Relaxed structures from a DFT study of these cases:
- bis(2,4-dimethylpentadienyl)ruthenium adsorbed on a full inhibitor layer of acetylacetone (enol) (bound by Hacac + NH2* → C5H7O2* + NH3; 3.4 per nm²) on amorphous Si3N4 with 4.3 NH2 and 4.3 NH per nm²
- the reaction [C5H7O2]* + Ru(dmpd)2 → dmpd* + [C5H7O2]Ru(dmpd) (Ru(dmpd)2 = bis(2,4-dimethylpentadienyl)ruthenium) at a full inhibitor layer of acetylacetone (enol) (bound by Hacac + NH2* → C5H7O2* + NH3; 3.4 per nm²) on amorphous Si3N4 with 4.3 NH2 and 4.3 NH per nm²
- the reaction N-H* + Ru(dmpd)2 → N-Ru(dmpd)* + Hdmpd (Ru(dmpd)2 = bis(2,4-dimethylpentadienyl)ruthenium) at a full inhibitor layer of acetylacetone (enol) (bound by Hacac + NH2* → C5H7O2* + NH3; 3.4 per nm²) on amorphous Si3N4 with 4.3 NH2 and 4.3 NH per nm²
- bis(2,4-dimethylpentadienyl)ruthenium adsorbed on a full inhibitor layer of acetylacetone (enol) (bound by Hacac + NH2* → C5H7O2* + NH3; 3.4 per nm²), less one molecule per cell, on amorphous Si3N4 with 4.3 NH2 and 4.3 NH per nm²
- the reaction N-H* + Ru(dmpd)2 → N-Ru(dmpd)* + Hdmpd (Ru(dmpd)2 = bis(2,4-dimethylpentadienyl)ruthenium) at a full inhibitor layer of acetylacetone (enol) (bound by Hacac + NH2* → C5H7O2* + NH3; 3.4 per nm²), less one molecule per cell, on amorphous Si3N4 with 4.3 NH2 and 4.3 NH per nm²
- the reaction [C5H7O2]* + Ru(dmpd)2 → dmpd* + [C5H7O2]Ru(dmpd) (Ru(dmpd)2 = bis(2,4-dimethylpentadienyl)ruthenium) at a full inhibitor layer of acetylacetone (enol) (bound by Hacac + NH2* → C5H7O2* + NH3; 3.4 per nm²), less one molecule per cell, on amorphous Si3N4 with 4.3 NH2 and 4.3 NH per nm²

They can include metastable forms and reference structures, such as a clean host or a free molecule. Learned potentials proposed many of the starting structures, and made any amorphous part.

A slab (C34H70N42O8RuSi31), relaxed in r2SCAN+rVV10 with the first 39 atoms held:
186
Lattice="10.7284 0 0 0.5929 10.8538 0 0 0 32.5" pbc="T T F"
H 2.188 4.547 6
H 5.754 2.33 6.18
H 10.494 4.261 6.169
H 3.997 7.335 6.398
H 6.981 8.052 6.418
H 3.483 2.948 6.589
H 6.258 10.457 6.727
H 5.228 4.859 6.786
Si 1.007 4.577 6.898
H 1.956 8.568 7.009
H 10.335 1.802 7.179
N 3.734 6.919 7.282
Si 5.192 1.868 7.478
N 3.711 2.662 7.536
N 8.811 6.255 7.483
H 2.967 10.382 7.474
N 5.474 0.144 7.553
H 8.732 0.884 7.606
H 11.187 8.916 7.608
N 0.959 6.191 7.706
Si 7.428 7.49 7.714
N 8.138 0.096 7.828
Si 4.791 5.75 7.882
Si 2.231 7.385 7.867
N 10.335 8.554 8.019
N 1.193 3.546 8.275
Si 10.277 6.88 8.401
N 3.258 10.443 8.433
Si 10.619 2.415 8.501
N 6.178 6.616 8.522
Si 6.697 0.455 8.707
N 6.376 2.136 8.839
Si 2.889 3.427 8.774
Si 9.291 9.658 8.783
Si 8.696 4.95 8.914
N 7.897 8.588 8.904
N 9.094 3.269 8.985
N 3.942 4.813 9.137
N 2.371 7.853 9.543
N 0.546 1.133 9.549
Si 2.267 0.798 9.611
Si 3.489 9.264 9.635
Si 7.496 3.026 9.838
N 9.793 5.967 9.787
N 7.275 4.739 9.897
N 3.072 2.273 10.003
N 4.988 8.639 10.018
Si 6.647 8.92 10.043
Si 6.426 6.2 10.215
N 7.116 10.531 10.348
N 9.661 10.515 10.313
Si 3.929 5.101 10.824
N 3.435 10.571 10.801
Si 10.546 0.253 10.889
Si 1.965 7.078 11.111
N 7.052 7.584 11.089
N 5.014 6.293 11.244
N 2.313 5.345 11.326
N 7.775 2.435 11.449
Si 10.024 5.754 11.451
Si 8.443 10.347 11.513
Si 3.668 2.455 11.617
N 4.658 3.796 11.599
Si 4.706 7.956 11.633
N 0.982 9.678 11.627
N 11.105 7.056 11.742
N 10.51 4.109 11.782
N 3.041 7.992 12.144
N 4.758 1.273 12.197
N 10.509 1.358 12.244
Si 9.435 2.758 12.282
Si 1.415 4.23 12.342
Si 4.398 10.704 12.253
Si 10.654 8.57 12.433
N 8.97 8.864 12.368
Si 6.456 1.725 12.527
H 5.086 4.067 12.474
N 8.726 6.034 12.538
Si 7.929 7.52 12.521
N 2.228 2.713 12.59
N 5.298 9.284 12.598
N 7.427 0.394 12.916
Si 2.159 9.353 12.87
Si 1.283 1.375 13.198
H 8.529 5.294 13.205
N 2.958 10.837 13.301
H 5.316 9.086 13.601
O 6.223 2.857 13.734
H 7.748 10.66 13.696
H 3.639 6.01 13.791
N 9.048 3.186 13.877
O 1.162 4.853 13.893
O 6.984 7.593 13.908
N 0.878 8.782 13.882
H 3.742 4.285 14.219
H 9.75 3.683 14.423
H 6.241 5.223 14.438
H 8.648 2.466 14.464
C 3.429 5.273 14.57
H 0.998 8.101 14.622
H 9.507 0.049 14.814
O 0.785 1.635 14.759
C 1.977 5.224 14.876
O 5.631 0.278 15.038
C 6.367 3.17 15.013
O 4.395 8.159 15.037
H 9.299 8.544 14.951
H 9.265 6.789 15.084
H 3.448 1.791 15.18
C 7.359 7.734 15.187
C 6.63 4.616 15.255
H 7.711 4.774 15.32
H 4 5.534 15.455
C 8.815 7.71 15.464
C 1.501 1.231 15.838
C 9.346 0.143 15.89
C 2.789 1.941 16.04
C 5.879 0.924 16.057
H 9.243 1.207 16.111
C 6.271 2.31 16.067
H 2.594 3.013 16.135
O 10.008 4.736 16.06
C 1.507 5.543 16.114
C 5.013 8.013 16.091
H 6.194 4.945 16.197
C 6.45 7.881 16.19
H 9.03 10.468 16.172
H 9.031 7.81 16.523
C 10.888 5.39 16.624
C 1.054 0.269 16.67
C 11.101 10.421 16.652
H 2.237 5.944 16.805
H 3.291 1.597 16.942
H 6.421 2.768 17.036
H 6.87 7.902 17.188
H 3.229 8.295 17.257
O 10.96 9.403 17.332
C 5.727 0.269 17.413
C 4.25 7.941 17.398
H 5.395 10.546 17.422
H 2.309 10.825 17.473
H 7.144 10.42 17.562
H 4.223 6.899 17.737
C 10.608 6.063 17.942
H 10.948 7.101 17.93
H 9.855 2.586 17.972
H 5.732 0.986 18.234
H 9.542 6.014 18.152
H 4.745 8.506 18.191
H 0.816 3.184 18.276
H 8.238 2.314 18.735
H 0.407 5.539 18.745
C 9.314 2.176 18.812
H 9.262 10.033 19.064
C 1.201 3.058 19.277
C 9.724 0.983 19.469
H 1.983 3.77 19.53
C 0.357 0.775 19.846
H 3.381 1.001 19.809
C 1.386 1.75 19.83
C 9.319 10.782 19.862
H 7.734 0.364 19.99
H 6.972 3.695 20.077
H 8.837 5.073 20.156
H 1.167 10.704 20.375
C 2.672 1.414 20.536
Ru 10.321 2.684 20.691
H 9.601 10.268 20.783
H 3.131 2.309 20.958
C 9.297 4.574 21.002
H 6.775 2.285 21.14
C 7.088 3.331 21.099
H 2.54 0.675 21.328
C 8.501 3.533 21.58
H 9.892 5.235 21.614
H 6.407 3.911 21.728
C 9.021 2.578 22.493
C 0.64 3.389 22.478
H 1.675 3.095 22.637
H 0.464 4.442 22.641
H 8.352 1.766 22.768
C 10.396 2.415 22.845
H 10.138 0.313 23.307
H 1.091 0.876 23.298
C 0.067 1.149 23.553
H 10.762 1.301 24.636

A slab (C34H70N42O8RuSi31), relaxed in r2SCAN+rVV10 with the first 39 atoms held:
186
Lattice="10.7284 0 0 0.5929 10.8538 0 0 0 32.5" pbc="T T F"
H 2.188 4.547 6
H 5.754 2.33 6.18
H 10.494 4.261 6.169
H 3.997 7.335 6.398
H 6.981 8.052 6.418
H 3.483 2.948 6.589
H 6.258 10.457 6.727
H 5.228 4.859 6.786
Si 1.007 4.577 6.898
H 1.956 8.568 7.009
H 10.335 1.802 7.179
N 3.734 6.919 7.282
Si 5.192 1.868 7.478
N 3.711 2.662 7.536
N 8.811 6.255 7.483
H 2.967 10.382 7.474
N 5.474 0.144 7.553
H 8.732 0.884 7.606
H 11.187 8.916 7.608
N 0.959 6.191 7.706
Si 7.428 7.49 7.714
N 8.138 0.096 7.828
Si 4.791 5.75 7.882
Si 2.231 7.385 7.867
N 10.335 8.554 8.019
N 1.193 3.546 8.275
Si 10.277 6.88 8.401
N 3.258 10.443 8.433
Si 10.619 2.415 8.501
N 6.178 6.616 8.522
Si 6.697 0.455 8.707
N 6.376 2.136 8.839
Si 2.889 3.427 8.774
Si 9.291 9.658 8.783
Si 8.696 4.95 8.914
N 7.897 8.588 8.904
N 9.094 3.269 8.985
N 3.942 4.813 9.137
N 2.371 7.853 9.543
Si 2.265 0.798 9.612
N 0.545 1.133 9.55
Si 3.489 9.264 9.635
Si 7.496 3.025 9.838
N 9.794 5.967 9.787
N 7.275 4.738 9.897
N 3.069 2.274 10.006
N 4.988 8.638 10.016
Si 6.647 8.919 10.043
Si 6.427 6.2 10.215
N 7.116 10.531 10.348
N 9.661 10.513 10.313
Si 3.929 5.101 10.824
N 3.433 10.571 10.801
Si 10.545 0.254 10.891
Si 1.965 7.078 11.11
N 7.055 7.583 11.087
N 5.015 6.293 11.244
N 2.312 5.344 11.325
N 7.777 2.433 11.448
Si 10.025 5.755 11.45
Si 8.444 10.346 11.513
Si 3.665 2.454 11.62
N 4.654 3.796 11.599
Si 4.705 7.956 11.632
N 0.982 9.68 11.631
N 11.106 7.057 11.743
N 10.511 4.109 11.781
N 3.041 7.991 12.143
N 4.756 1.273 12.199
N 10.507 1.359 12.247
Si 9.434 2.761 12.284
Si 1.414 4.229 12.34
Si 4.398 10.703 12.252
Si 10.654 8.571 12.435
N 8.971 8.864 12.369
Si 6.456 1.723 12.526
H 5.093 4.066 12.469
N 8.728 6.032 12.537
Si 7.932 7.518 12.519
N 2.225 2.71 12.598
N 5.301 9.284 12.591
N 7.428 0.394 12.916
Si 2.16 9.351 12.872
Si 1.28 1.369 13.203
H 8.535 5.294 13.208
N 2.959 10.834 13.304
H 5.316 9.084 13.594
O 6.235 2.867 13.72
H 7.754 10.659 13.697
H 3.643 5.99 13.765
N 9.048 3.203 13.877
O 1.165 4.855 13.893
O 6.991 7.594 13.905
N 0.878 8.781 13.887
H 3.758 4.268 14.201
H 9.75 3.704 14.418
H 6.246 5.241 14.382
H 8.636 2.498 14.472
C 3.443 5.256 14.55
H 1.002 8.088 14.615
O 0.759 1.602 14.764
H 9.502 0.133 14.863
C 1.996 5.202 14.87
O 5.636 0.302 15.033
C 6.337 3.198 14.999
O 4.38 8.161 14.993
H 9.33 8.526 14.987
H 9.236 6.771 15.123
H 3.41 1.654 15.16
C 6.593 4.647 15.227
C 7.356 7.769 15.181
H 7.67 4.804 15.341
H 4.021 5.522 15.429
C 8.807 7.707 15.488
C 9.265 0.194 15.927
C 1.448 1.222 15.866
C 2.778 1.862 16.027
C 5.875 0.955 16.052
C 6.221 2.353 16.061
H 2.653 2.947 16.105
O 10.016 4.778 16.087
H 6.113 4.986 16.143
C 1.553 5.486 16.127
C 4.996 8.057 16.052
H 8.953 10.482 16.138
H 9.108 1.251 16.16
C 6.436 7.965 16.164
H 8.998 7.798 16.555
C 10.952 5.322 16.674
C 0.952 0.341 16.762
H 2.31 5.84 16.815
C 10.986 10.509 16.763
H 3.278 1.502 16.923
H 6.328 2.825 17.031
H 6.846 8.032 17.163
H 3.191 8.23 17.207
C 5.769 0.295 17.409
C 4.237 7.963 17.354
H 5.44 10.569 17.449
O 10.813 9.538 17.498
H 7.193 10.45 17.534
H 1.602 0.068 17.586
H 4.309 6.934 17.725
C 10.769 5.866 18.072
H 6.735 6.054 18.05
H 10.936 6.949 18.071
H 4.682 8.589 18.132
H 5.8 1.018 18.222
H 7.576 4.472 18.24
H 4.141 3.015 18.335
H 9.765 5.644 18.428
H 3.387 4.604 18.733
C 7.052 5.276 18.737
H 0.779 5.428 18.75
H 7.616 2.857 19.115
C 3.989 3.78 19.089
H 6.863 7.778 19.634
H 3.507 6.168 19.683
H 4.27 1.252 19.843
H 8.586 7.579 19.919
C 7.009 2.784 20.008
C 7.48 5.757 20.015
H 6.623 1.783 20.186
Ru 5.678 4.514 20.237
C 7.595 7.241 20.239
C 3.862 3.281 20.426
C 4.326 6.241 20.385
H 4.741 7.242 20.459
H 2.733 1.489 20.658
C 3.784 1.795 20.653
C 7.679 4.9 21.129
C 7.349 3.51 21.186
H 7.461 7.522 21.285
H 4.23 1.489 21.601
C 3.952 4.107 21.579
C 4.3 5.493 21.594
H 7.889 5.387 22.078
H 6.567 2.048 22.545
C 7.312 2.844 22.535
H 3.975 3.59 22.536
H 5.398 6.926 22.748
H 8.28 2.383 22.751
C 4.677 6.123 22.907
H 7.085 3.548 23.338
H 3.795 6.569 23.377
H 5.104 5.401 23.605

A slab (C34H70N42O8RuSi31), relaxed in r2SCAN+rVV10 with the first 39 atoms held:
186
Lattice="10.7284 0 0 0.5929 10.8538 0 0 0 32.5" pbc="T T F"
H 2.188 4.547 6
H 5.754 2.33 6.18
H 10.494 4.261 6.169
H 3.997 7.335 6.398
H 6.981 8.052 6.418
H 3.483 2.948 6.589
H 6.258 10.457 6.727
H 5.228 4.859 6.786
Si 1.007 4.577 6.898
H 1.956 8.568 7.009
H 10.335 1.802 7.179
N 3.734 6.919 7.282
Si 5.192 1.868 7.478
N 3.711 2.662 7.536
N 8.811 6.255 7.483
H 2.967 10.382 7.474
N 5.474 0.144 7.553
H 8.732 0.884 7.606
H 11.187 8.916 7.608
N 0.959 6.191 7.706
Si 7.428 7.49 7.714
N 8.138 0.096 7.828
Si 4.791 5.75 7.882
Si 2.231 7.385 7.867
N 10.335 8.554 8.019
N 1.193 3.546 8.275
Si 10.277 6.88 8.401
N 3.258 10.443 8.433
Si 10.619 2.415 8.501
N 6.178 6.616 8.522
Si 6.697 0.455 8.707
N 6.376 2.136 8.839
Si 2.889 3.427 8.774
Si 9.291 9.658 8.783
Si 8.696 4.95 8.914
N 7.897 8.588 8.904
N 9.094 3.269 8.985
N 3.942 4.813 9.137
N 2.371 7.853 9.543
N 0.546 1.134 9.549
Si 2.267 0.798 9.612
Si 3.489 9.264 9.636
Si 7.496 3.025 9.838
N 9.794 5.967 9.786
N 7.275 4.738 9.896
N 3.069 2.275 10.006
N 4.988 8.638 10.017
Si 6.647 8.92 10.043
Si 6.426 6.199 10.215
N 7.116 10.531 10.347
N 9.661 10.516 10.311
Si 3.929 5.099 10.824
N 3.436 10.571 10.802
Si 10.545 0.255 10.889
Si 1.966 7.077 11.11
N 7.05 7.584 11.089
N 5.014 6.292 11.244
N 2.311 5.343 11.325
N 7.776 2.433 11.448
Si 10.026 5.754 11.449
Si 8.444 10.348 11.511
Si 3.665 2.453 11.621
N 4.653 3.795 11.601
Si 4.708 7.955 11.633
N 0.983 9.68 11.626
N 11.107 7.056 11.742
N 10.511 4.107 11.777
N 3.041 7.991 12.143
N 4.757 1.273 12.201
N 10.506 1.359 12.245
Si 9.433 2.76 12.282
Si 1.413 4.227 12.339
Si 4.399 10.703 12.255
Si 10.655 8.571 12.431
N 8.972 8.864 12.361
Si 6.457 1.724 12.529
H 5.093 4.066 12.47
N 8.728 6.032 12.533
Si 7.935 7.518 12.517
N 2.224 2.709 12.599
N 5.299 9.282 12.598
N 7.43 0.394 12.915
Si 2.16 9.353 12.868
Si 1.276 1.368 13.203
H 8.531 5.293 13.203
N 2.958 10.835 13.304
H 5.319 9.083 13.602
O 6.243 2.874 13.72
H 7.754 10.658 13.694
H 3.634 6.004 13.768
N 9.049 3.206 13.875
O 1.158 4.853 13.891
O 7.006 7.597 13.911
N 0.878 8.784 13.883
H 3.749 4.28 14.195
H 9.752 3.705 14.416
H 6.225 5.247 14.42
H 8.635 2.503 14.472
C 3.434 5.266 14.549
H 1 8.095 14.614
O 0.745 1.596 14.761
H 9.476 0.145 14.879
C 1.986 5.211 14.868
O 5.616 0.3 14.999
C 6.322 3.194 15.004
O 4.418 8.152 15.034
H 9.349 8.552 14.966
H 9.285 6.794 15.077
H 3.389 1.671 15.16
C 6.59 4.639 15.247
C 7.392 7.765 15.183
H 7.671 4.79 15.335
H 4.011 5.528 15.429
C 8.849 7.718 15.464
C 9.244 0.2 15.944
C 1.431 1.225 15.868
C 5.818 0.947 16.029
C 2.756 1.874 16.028
C 6.175 2.342 16.057
H 2.621 2.958 16.102
O 10.009 4.771 16.086
C 1.539 5.501 16.121
C 5.045 8.016 16.084
H 9.087 1.256 16.183
H 6.135 4.968 16.18
C 6.487 7.941 16.181
H 8.933 10.487 16.158
H 9.056 7.798 16.528
C 10.939 5.328 16.669
C 0.936 0.347 16.767
H 2.294 5.863 16.807
C 10.971 10.514 16.773
H 3.26 1.519 16.924
H 6.257 2.807 17.033
H 6.908 7.998 17.177
H 3.251 8.127 17.266
H 5.439 10.417 17.329
C 5.657 0.286 17.378
C 4.301 7.864 17.39
O 10.801 9.544 17.51
H 1.587 0.079 17.592
H 7.169 10.601 17.627
H 4.391 6.822 17.721
C 10.75 5.878 18.064
H 10.9 6.963 18.055
H 5.476 1.016 18.166
H 3.944 3.308 18.226
H 6.845 6.024 18.173
H 4.75 8.463 18.187
H 7.517 4.359 18.33
H 9.75 5.642 18.422
H 3.354 4.937 18.735
H 0.768 5.456 18.744
C 7.065 5.197 18.84
C 3.852 4.027 19.034
H 7.389 2.709 19.145
H 3.857 1.439 19.605
H 3.594 6.419 19.789
H 7.106 7.668 19.794
C 6.746 2.666 20.014
H 6.264 1.701 20.145
C 7.488 5.585 20.147
H 8.766 7.291 20.226
C 3.64 3.453 20.327
Ru 5.574 4.509 20.275
H 2.335 1.772 20.414
C 3.411 1.97 20.445
C 7.722 7.042 20.441
C 4.397 6.352 20.511
H 4.91 7.297 20.67
C 7.111 3.317 21.227
C 7.567 4.672 21.233
H 3.805 1.554 21.374
C 3.779 4.185 21.537
H 7.518 7.302 21.481
C 4.259 5.526 21.661
H 7.786 5.105 22.207
H 6.146 1.896 22.512
C 6.967 2.614 22.55
H 3.723 3.603 22.454
H 7.878 2.051 22.775
H 5.466 6.745 22.948
C 4.659 6.016 23.026
H 6.787 3.31 23.371
H 3.813 6.52 23.505
H 4.982 5.203 23.678

A slab (C29H65N43O6RuSi31), relaxed in r2SCAN+rVV10 with the first 39 atoms held:
175
Lattice="10.7284 0 0 0.5929 10.8538 0 0 0 30" pbc="T T F"
H 2.188 4.547 6
H 5.754 2.33 6.18
H 10.494 4.261 6.169
H 3.997 7.335 6.398
H 6.981 8.052 6.418
H 3.483 2.948 6.589
H 6.258 10.457 6.727
H 5.228 4.859 6.786
Si 1.007 4.577 6.898
H 1.956 8.568 7.009
H 10.335 1.802 7.178
N 3.734 6.919 7.282
Si 5.192 1.868 7.478
N 3.711 2.662 7.536
N 8.811 6.255 7.483
H 2.967 10.382 7.474
N 5.474 0.144 7.553
H 8.732 0.884 7.606
H 11.187 8.916 7.608
N 0.959 6.191 7.706
Si 7.428 7.49 7.714
N 8.138 0.096 7.828
Si 4.791 5.75 7.882
Si 2.231 7.385 7.867
N 10.335 8.554 8.019
N 1.193 3.546 8.275
Si 10.277 6.88 8.401
N 3.258 10.443 8.433
Si 10.619 2.415 8.501
N 6.178 6.616 8.522
Si 6.697 0.455 8.707
N 6.376 2.136 8.839
Si 2.889 3.427 8.774
Si 9.291 9.658 8.783
Si 8.696 4.95 8.914
N 7.897 8.588 8.904
N 9.094 3.269 8.985
N 3.942 4.813 9.137
N 2.371 7.853 9.543
Si 2.255 0.796 9.611
N 0.534 1.129 9.551
Si 3.486 9.263 9.633
Si 7.503 3.026 9.836
N 9.795 5.964 9.789
N 7.275 4.739 9.894
N 3.056 2.268 10.006
N 4.987 8.642 10.013
Si 6.646 8.919 10.04
Si 6.426 6.198 10.215
N 7.107 10.532 10.346
N 9.651 10.505 10.32
Si 3.93 5.096 10.826
N 3.421 10.566 10.801
Si 10.531 0.259 10.896
Si 1.963 7.077 11.108
N 7.049 7.587 11.094
N 5.012 6.293 11.236
N 2.311 5.348 11.32
N 7.808 2.447 11.445
Si 10.027 5.76 11.455
Si 8.427 10.34 11.517
Si 3.657 2.448 11.624
N 4.639 3.786 11.582
Si 4.704 7.953 11.621
N 0.97 9.689 11.643
N 11.103 7.064 11.739
N 10.524 4.127 11.817
N 3.038 7.994 12.14
N 4.743 1.267 12.231
Si 4.388 10.699 12.245
N 10.501 1.367 12.251
Si 9.444 2.773 12.289
H 5.155 3.977 12.441
Si 1.435 4.242 12.362
Si 10.647 8.572 12.44
N 8.96 8.865 12.39
Si 6.462 1.777 12.524
N 8.722 6.036 12.537
Si 7.919 7.517 12.534
N 2.221 2.708 12.612
N 5.288 9.276 12.603
N 7.391 0.396 12.901
Si 2.154 9.35 12.873
Si 1.275 1.367 13.211
H 8.556 5.319 13.236
N 2.955 10.832 13.309
H 5.234 9.032 13.598
N 6.221 2.95 13.741
H 3.691 6.1 13.659
H 7.817 10.674 13.715
N 9.056 3.214 13.906
O 1.259 4.884 13.914
O 6.987 7.573 13.938
N 0.88 8.766 13.89
H 7.053 3.432 14.065
H 3.901 4.406 14.131
H 9.781 3.712 14.423
H 8.743 2.451 14.496
H 5.609 2.715 14.509
C 3.553 5.385 14.472
H 1.019 8.057 14.599
H 9.487 0.022 14.78
O 0.701 1.57 14.755
C 2.12 5.289 14.847
H 9.438 8.28 14.922
O 4.399 8.347 15.078
C 7.376 7.834 15.194
H 3.33 1.546 15.31
H 4.16 5.707 15.314
H 9.099 6.585 15.28
C 8.809 7.612 15.516
C 9.146 0.115 15.811
H 7.602 4.694 15.78
C 1.319 1.24 15.911
H 8.903 1.165 15.992
H 8.851 10.361 15.981
C 2.653 1.861 16.113
H 2.558 2.95 16.056
O 10.227 4.723 16.143
C 1.702 5.599 16.107
C 5.085 8.493 16.092
C 6.513 8.266 16.16
H 4.938 3.116 16.432
H 5.758 1.498 16.476
H 6.063 5.11 16.542
H 9.021 7.821 16.562
C 7.044 4.669 16.721
C 0.393 5.375 16.683
C 0.757 0.417 16.825
H 2.458 6.015 16.763
C 10.814 10.546 16.775
C 5.725 2.507 16.868
H 3.093 1.595 17.072
H 6.97 8.425 17.13
C 6.919 3.242 17.179
H 3.357 9.012 17.248
H 7.598 5.294 17.423
C 4.435 8.937 17.381
H 6.574 0.261 17.562
O 10.617 9.624 17.566
H 1.353 0.203 17.705
H 4.837 9.913 17.677
C 7.93 2.735 18.035
C 10.904 5.989 18.046
H 10.944 7.082 17.975
H 4.67 8.244 18.194
H 8.736 3.423 18.278
H 9.936 5.688 18.444
C 6.816 0.583 18.566
H 5.023 5.228 18.606
H 0.968 5.69 18.737
C 7.857 1.528 18.795
Ru 5.921 2.529 19.001
C 4.817 4.397 19.276
H 7.339 10.637 19.3
H 3.763 4.201 19.409
H 9.701 0.717 19.499
H 3.763 0.731 19.552
H 3.252 2.459 19.661
H 7.107 5.73 19.668
C 4.058 1.751 19.786
C 8.869 1.313 19.886
H 9.263 2.254 20.274
C 5.739 4.228 20.348
C 6.814 5.249 20.602
H 8.429 0.749 20.709
C 4.991 1.859 20.871
H 7.701 4.81 21.061
H 5.808 10.583 21.069
C 5.713 3.048 21.154
H 6.44 6.036 21.265
C 5.346 0.631 21.667
H 6.478 2.971 21.923
H 6.369 0.658 22.045
H 4.671 0.551 22.525

A slab (C29H65N43O6RuSi31), relaxed in r2SCAN+rVV10 with the first 39 atoms held:
175
Lattice="10.7284 0 0 0.5929 10.8538 0 0 0 30" pbc="T T F"
H 2.188 4.547 6
H 5.754 2.33 6.18
H 10.494 4.261 6.169
H 3.997 7.335 6.398
H 6.981 8.052 6.418
H 3.483 2.948 6.589
H 6.258 10.457 6.727
H 5.228 4.859 6.786
Si 1.007 4.577 6.898
H 1.956 8.568 7.009
H 10.335 1.802 7.178
N 3.734 6.919 7.282
Si 5.192 1.868 7.478
N 3.711 2.662 7.536
N 8.811 6.255 7.483
H 2.967 10.382 7.474
N 5.474 0.144 7.553
H 8.732 0.884 7.606
H 11.187 8.916 7.608
N 0.959 6.191 7.706
Si 7.428 7.49 7.714
N 8.138 0.096 7.828
Si 4.791 5.75 7.882
Si 2.231 7.385 7.867
N 10.335 8.554 8.019
N 1.193 3.546 8.275
Si 10.277 6.88 8.401
N 3.258 10.443 8.433
Si 10.619 2.415 8.501
N 6.178 6.616 8.522
Si 6.697 0.455 8.707
N 6.376 2.136 8.839
Si 2.889 3.427 8.774
Si 9.291 9.658 8.783
Si 8.696 4.95 8.914
N 7.897 8.588 8.904
N 9.094 3.269 8.985
N 3.942 4.813 9.137
N 2.371 7.853 9.543
Si 2.267 0.796 9.615
N 0.549 1.141 9.55
Si 3.491 9.26 9.63
Si 7.498 3.024 9.847
N 9.781 5.977 9.789
N 7.275 4.738 9.895
N 3.066 2.272 10.012
N 4.985 8.622 10
Si 6.642 8.922 10.037
Si 6.427 6.196 10.216
N 7.105 10.534 10.335
N 9.651 10.548 10.297
Si 3.937 5.085 10.83
N 3.434 10.561 10.804
Si 10.533 0.272 10.881
Si 1.975 7.071 11.103
N 7.039 7.588 11.098
N 5.017 6.282 11.25
N 2.317 5.34 11.315
Si 10.022 5.766 11.444
N 7.786 2.452 11.466
Si 8.436 10.36 11.496
Si 3.659 2.447 11.635
N 4.644 3.785 11.613
Si 4.721 7.947 11.622
N 0.982 9.69 11.592
N 0.391 7.055 11.735
N 10.502 4.121 11.782
N 3.049 7.993 12.139
N 4.737 1.266 12.243
N 10.491 1.365 12.248
Si 9.425 2.775 12.295
Si 1.412 4.233 12.325
N 8.991 8.878 12.302
Si 4.382 10.706 12.26
Si 10.657 8.58 12.4
H 5.126 3.982 12.488
N 8.714 6.036 12.533
Si 7.964 7.544 12.505
Si 6.46 1.748 12.567
N 2.21 2.714 12.61
N 5.269 9.281 12.584
Si 2.148 9.363 12.832
N 7.384 0.361 12.898
Si 1.26 1.374 13.206
N 2.938 10.837 13.31
H 8.94 5.659 13.45
H 5.795 9.285 13.451
H 7.797 10.637 13.712
O 1.162 4.918 13.847
H 3.693 6.05 13.846
N 6.208 2.828 13.867
N 9.074 3.148 13.936
H 6.31 5.339 13.883
N 0.875 8.79 13.852
O 7.193 7.847 13.95
H 7.064 3.213 14.259
H 3.705 4.351 14.33
H 9.663 3.857 14.364
H 9.051 2.345 14.55
H 5.575 2.498 14.584
C 3.39 5.352 14.635
H 0.988 8.071 14.555
O 0.691 1.597 14.749
C 1.917 5.419 14.806
C 6.605 5.716 14.864
C 6.516 7.19 14.891
H 10.264 10.761 14.854
H 7.64 5.411 15.029
O 6.137 10.143 15.219
H 3.331 1.58 15.38
O 9.781 5.793 15.379
H 5.99 5.256 15.632
H 3.895 5.631 15.555
C 9.168 0.018 15.81
H 8.633 0.974 15.814
C 5.79 7.866 15.822
C 1.284 1.381 15.94
H 2.554 3.081 15.911
C 1.353 6.006 15.903
H 9.018 10.086 15.945
C 5.612 9.295 15.951
C 2.627 2.008 16.104
C 10.668 6.21 16.134
H 2.038 6.394 16.646
H 5.302 7.251 16.566
H 3.641 9.698 16.632
H 6.32 1.156 16.75
C 0.679 0.694 16.935
C 10.118 0.001 16.978
H 8.483 4.269 16.985
C 4.659 9.725 17.039
H 3.016 1.855 17.108
H 9.491 7.685 17.137
H 4.871 10.747 17.338
H 7.671 5.864 17.392
C 10.285 6.975 17.371
H 9 2.646 17.609
C 8.241 3.424 17.613
C 6.616 1.476 17.756
C 6.899 2.954 17.766
H 11.116 7.509 17.828
H 1.223 0.628 17.87
H 4.69 9.059 17.902
H 7.502 0.9 18.026
O 10.395 10.271 18.012
C 5.811 3.811 18.101
H 9.875 6.262 18.093
H 4.863 3.317 18.307
C 7.121 5.908 18.32
H 5.808 1.211 18.442
H 4.073 6.307 18.373
C 5.904 5.186 18.487
H 7.157 6.888 18.791
C 4.701 5.823 19.131
Ru 7.476 4.124 19.535
H 4.079 5.099 19.66
H 5.009 6.599 19.832
H 9.826 5.655 20.207
H 7.757 1.352 20.275
C 9.226 4.844 20.612
C 7.987 2.329 20.691
H 5.42 1.557 20.764
H 8.331 7.337 20.777
H 9.818 4.01 20.954
H 8.991 2.401 21.081
C 6.903 3.009 21.311
C 8.057 5.273 21.316
C 5.578 2.327 21.52
H 4.741 3.027 21.49
C 7.832 6.743 21.543
H 6.774 7.009 21.565
C 7.015 4.383 21.691
H 6.125 4.842 22.117
H 5.566 1.828 22.494
H 8.269 7.028 22.505
